Relaxed surfaces of Cu4CdZnSn2S8 (P-42m)

Miller indices refer to the conventional cell with roughly a = 5.6 Å, c = 11.0 Å. A slab's termination, or an adsorbate's site, needn't be the most stable one. Unless it was free, the lattice is the bulk crystal's, which may come from another functional.

A (001) slab (1 Cd, 4 Cu, 8 S, 2 Sn and 1 Zn atoms), relaxed in r2SCAN with the first 6 atoms held:
16
Lattice="5.4884 0 0 0 5.4884 0 0 0 25.2742" pbc="T T F"
S 1.404 1.404 11.269
S 4.084 4.084 11.269
Cu 2.744 0 12.507
Cu 0 2.744 12.507
S 4.079 1.41 13.749
S 1.41 4.079 13.749
Cu 2.744 0 8.201
S 4.201 1.523 8.391
S 1.288 3.966 8.391
Sn 0 0 9.828
Zn 2.744 2.744 9.829
Cd 0 0 15.332
Sn 2.744 2.744 15.29
S 1.559 1.315 16.873
S 3.929 4.174 16.873
Cu 0 2.744 16.986

A (101) slab (6 Cd, 24 Cu, 48 S, 12 Sn and 6 Zn atoms), relaxed in r2SCAN:
96
Lattice="10.9767 0 0 0 12.1986 0 0 0 29.0845" pbc="T T F"
S 4.099 10.318 7.529
S 6.944 4.128 7.735
S 1.172 4.26 7.734
S 9.333 10.149 7.682
Cd 10.909 11.846 8.051
Zn 2.731 5.576 8.473
Cu 5.251 8.985 8.795
S 6.695 0.639 8.88
Cu 2.518 2.952 8.923
S 9.503 6.801 8.948
Cu 10.618 8.716 8.886
Cu 7.828 2.506 8.979
S 1.653 0.837 9.125
S 4.398 6.815 9.083
Sn 3.038 10.94 9.512
Sn 5.79 4.798 9.623
Sn 8.019 11.013 9.625
Sn 10.752 4.937 9.708
S 1.504 9.034 10.054
S 6.923 8.922 10.231
S 9.576 2.886 10.319
S 4.173 3.043 10.366
Cu 2.781 7.18 10.73
Cu 0.114 1.208 10.842
Cu 5.593 1.227 10.778
Cu 8.335 7.175 10.853
S 9.583 11.735 11.407
S 1.406 5.508 11.49
S 4.13 11.773 11.528
S 6.978 5.486 11.636
Cd 0.05 9.737 12.014
Cd 5.468 9.731 12.148
Zn 8.272 3.6 12.168
Zn 2.769 3.669 12.154
S 6.907 1.741 12.62
S 4.073 7.692 12.633
S 1.442 1.768 12.662
S 9.621 7.74 12.681
Cu 2.772 0.008 13.331
Cu 8.286 0.011 13.259
Cu 0.049 6.022 13.292
Cu 5.503 6.019 13.317
S 4.109 4.31 13.987
S 9.628 4.31 13.954
S 1.427 10.462 14.011
S 6.949 10.491 14.034
Sn 5.524 2.393 14.523
Sn 2.768 8.487 14.533
Sn 0.035 2.398 14.561
Sn 8.257 8.502 14.552
S 4.14 0.481 15.13
S 9.597 0.48 15.097
S 1.461 6.499 15.051
S 6.916 6.527 15.074
Cu 2.797 4.78 15.825
Cu 8.26 4.783 15.753
Cu 0.014 10.97 15.768
Cu 5.538 10.967 15.793
S 6.93 3.023 16.422
S 4.133 9.25 16.403
S 1.419 3.05 16.464
S 9.561 9.297 16.451
Zn 8.257 1.122 16.93
Zn 2.784 1.191 16.916
Cd 10.956 7.258 16.937
Cd 5.538 7.253 17.07
S 1.489 11.503 17.448
S 9.619 5.216 17.556
S 6.895 11.482 17.594
S 4.094 5.254 17.678
Cu 5.603 3.583 18.243
Cu 2.847 9.815 18.231
Cu 0.104 3.564 18.306
Cu 8.27 9.809 18.355
S 9.661 1.748 18.718
S 4.088 1.904 18.766
S 1.435 8.067 18.854
S 6.992 7.955 19.03
Sn 5.263 12.052 19.376
Sn 2.53 5.977 19.459
Sn 0.302 12.191 19.462
Sn 8.527 6.05 19.572
S 7.141 3.954 19.959
S 9.887 10.175 20.001
Cu 2.34 2.285 20.106
S 4.015 10.188 20.137
Cu 8.007 1.838 20.162
S 1.207 4.152 20.204
Cu 5.129 8.273 20.198
Cu 10.74 8.005 20.289
Zn 8.219 11.413 20.612
Cd 5.421 5.143 21.034
S 1.455 0.662 21.349
S 6.66 0.531 21.35
S 3.844 6.84 21.403
S 9.588 6.672 21.555

A (001) slab (1 Cd, 4 Cu, 8 S, 2 Sn and 1 Zn atoms), relaxed in r2SCAN with the first 8 atoms held:
16
Lattice="5.4884 0 0 0 5.4884 0 0 0 24.0326" pbc="T T F"
Sn 0 0 9.849
Zn 2.744 2.744 9.849
S 1.404 1.404 11.269
S 4.084 4.084 11.269
Cu 2.744 0 12.507
Cu 0 2.744 12.507
S 4.079 1.41 13.749
S 1.41 4.079 13.749
Cu 2.744 0 7.539
Cu 0 2.744 7.539
S 3.968 1.521 8.222
S 1.521 3.968 8.222
Cd 0 0 15.424
Sn 2.744 2.744 15.37
S 1.437 1.437 16.811
S 4.051 4.051 16.811

A (110) slab (3 Cd, 12 Cu, 24 S, 6 Sn and 3 Zn atoms), relaxed in r2SCAN with the first 24 atoms held:
48
Lattice="7.7617 0 0 0 10.8942 0 0 0 26.1212" pbc="T T F"
S 3.881 1.547 11.071
Cu 1.94 2.788 11.124
Cu 5.821 2.788 11.124
S 3.881 6.867 11.079
Cu 1.94 8.106 11.124
Cu 5.821 8.106 11.124
S 0 1.547 11.177
S 0 6.867 11.17
Sn 0 0 13.065
Cd 3.881 0 13.065
S 1.895 4.027 13.065
S 5.867 4.027 13.065
Zn 0 5.447 13.065
Sn 3.881 5.447 13.065
S 1.887 9.347 13.065
S 5.875 9.347 13.065
S 0 1.547 14.952
Cu 1.94 2.788 15.005
Cu 5.821 2.788 15.005
S 0 6.867 14.96
Cu 1.94 8.106 15.005
Cu 5.821 8.106 15.005
S 3.881 1.547 15.058
S 3.881 6.867 15.05
S 0 1.778 7.112
S 3.881 1.507 7.313
Cu 1.937 2.411 7.777
Cu 5.825 2.411 7.777
Sn 0 5.899 8.809
Cd 0 0.078 8.974
S 1.889 4.097 9.232
S 5.872 4.097 9.232
S 1.975 9.375 9.189
S 5.787 9.375 9.189
Sn 3.881 10.838 9.176
Zn 3.881 5.029 9.659
Cd 0 10.539 16.582
S 1.974 3.996 16.949
S 5.788 3.996 16.949
Sn 0 5.391 16.948
S 2.129 9.431 16.897
S 5.633 9.431 16.897
Zn 3.881 5.401 17.014
Sn 3.881 0.423 17.371
Cu 1.992 7.738 18.319
Cu 5.769 7.738 18.319
S 3.881 6.824 18.818
S 0 6.946 18.816

A (112) slab (4 Cd, 16 Cu, 32 S, 8 Sn and 4 Zn atoms), relaxed in r2SCAN with the first 32 atoms held:
64
Lattice="7.7617 0 0 0 13.3764 0 0 0 24.7973" pbc="T T F"
S 1.994 3.109 10.351
S 5.768 3.109 10.351
S 1.895 9.901 10.424
S 5.867 9.901 10.424
S 0 6.785 10.522
S 0 13.313 10.529
S 3.881 13.366 10.455
S 3.881 6.724 10.609
Cu 1.94 0.972 11.211
Cu 5.821 0.972 11.211
Cd 0 4.369 11.248
Sn 3.881 4.369 11.248
Zn 0 11.057 11.248
Sn 3.881 11.057 11.248
Cu 1.94 7.766 11.286
Cu 5.821 7.766 11.286
S 1.887 0.857 13.511
S 5.875 0.857 13.511
S 1.986 7.649 13.585
S 5.776 7.649 13.585
S 0 11.114 13.616
S 3.881 4.534 13.683
S 3.881 11.061 13.689
S 0 4.472 13.77
Sn 0 2.117 14.409
Cd 3.881 2.117 14.409
Cu 1.94 5.514 14.447
Cu 5.821 5.514 14.447
Sn 0 8.805 14.409
Zn 3.881 8.805 14.409
Cu 1.94 12.096 14.371
Cu 5.821 12.096 14.371
S 1.885 5.401 7.249
S 5.877 5.401 7.249
S 1.981 12.179 7.295
S 5.78 12.179 7.295
S 3.881 2.204 7.392
S 0 2.273 7.364
S 0 9.002 7.352
S 3.881 9.169 7.379
Cd 3.881 6.768 7.948
Zn 3.881 -0.001 7.994
Cu 1.987 3.208 7.993
Cu 5.775 3.208 7.993
Sn 0 6.671 8.034
Sn 0 13.335 8.039
Cu 1.935 9.987 8.05
Cu 5.827 9.987 8.05
S 3.881 8.725 16.748
S 2.114 11.999 16.694
S 5.648 11.999 16.694
S 1.997 5.425 16.766
S 5.764 5.425 16.766
S 0 2.235 16.891
Zn 0 6.424 16.937
S 0 8.758 16.904
Cu 1.967 9.809 16.94
Cu 5.795 9.809 16.94
S 3.881 2.07 16.987
Cu 2.004 3.225 16.996
Cu 5.758 3.225 16.996
Cd 0 13.111 17.041
Sn 3.881 6.575 18.121
Sn 3.881 13.144 18.163

A (110) slab (6 Cd, 24 Cu, 48 S, 12 Sn and 6 Zn atoms), relaxed in r2SCAN:
96
Lattice="7.7617 0 0 0 21.7884 0 0 0 26.1291" pbc="T T F"
S 0 1.766 7.075
S 3.881 6.74 7.161
S 0 6.899 7.215
S 3.881 1.456 7.349
Cu 2.013 7.742 7.731
Cu 5.749 7.742 7.731
Cu 1.937 2.387 7.771
Cu 5.824 2.387 7.771
Sn 3.881 11.32 8.572
Cd 0 0.045 8.898
Zn 3.881 5.513 9.05
Sn 0 16.64 8.955
Sn 0 5.46 9.138
S 2.112 9.475 9.123
S 5.65 9.475 9.123
S 1.917 14.996 9.163
S 5.844 14.996 9.163
S 1.975 20.259 9.226
S 5.787 20.259 9.226
Sn 3.881 21.723 9.247
S 2.007 4.034 9.274
S 5.755 4.034 9.274
Cd 0 10.598 9.565
Zn 3.881 15.976 9.689
S 3.881 12.495 10.878
S 3.881 6.919 11.01
Cu 1.933 8.192 11.037
Cu 5.828 8.192 11.037
S 0 1.539 11.116
S 0 6.885 11.139
Cu 1.972 13.756 11.068
Cu 5.79 13.756 11.068
S 3.881 1.509 11.168
Cu 1.945 2.763 11.183
Cu 5.817 2.763 11.183
S 0 12.511 11.173
S 0 17.785 11.242
S 3.881 17.815 11.171
Cu 1.892 19.053 11.165
Cu 5.87 19.053 11.165
Cd 3.881 10.977 12.858
Sn 0 0.058 13.02
Sn 3.881 5.497 12.974
S 1.889 9.406 12.992
S 5.872 9.406 12.992
S 1.898 4.053 13.07
S 5.864 4.053 13.07
Zn 0 5.489 13.052
Sn 0 10.953 13.109
S 1.898 14.947 13.06
S 5.864 14.947 13.06
Zn 0 16.383 13.077
S 1.889 20.301 13.137
S 5.872 20.301 13.137
Sn 3.881 16.391 13.155
Cd 3.881 0.083 13.271
S 0 6.891 14.887
Cu 1.945 13.658 14.946
Cu 5.817 13.658 14.946
S 0 1.616 14.956
S 3.881 6.92 14.958
Cu 1.892 8.158 14.964
Cu 5.87 8.158 14.964
S 0 12.433 15.013
S 3.881 12.403 14.961
S 0 17.78 14.99
Cu 1.972 2.862 15.061
Cu 5.79 2.862 15.061
S 3.881 17.813 15.119
Cu 1.933 19.086 15.092
Cu 5.828 19.086 15.092
S 3.881 1.601 15.251
Zn 3.881 5.082 16.441
Cd 0 21.492 16.564
S 1.975 9.365 16.903
S 5.787 9.365 16.903
Sn 3.881 10.829 16.883
S 2.007 14.928 16.855
S 5.755 14.928 16.855
S 1.917 4.102 16.967
S 5.844 4.102 16.967
Sn 0 16.354 16.991
S 2.112 20.369 17.006
S 5.65 20.369 17.006
Zn 3.881 16.408 17.079
Sn 0 5.745 17.174
Cd 0 10.939 17.231
Sn 3.881 0.426 17.557
Cu 1.937 13.281 18.358
Cu 5.824 13.281 18.358
Cu 2.013 18.636 18.398
Cu 5.749 18.636 18.398
S 3.881 12.35 18.78
S 0 17.793 18.914
S 3.881 17.635 18.968
S 0 12.66 19.054
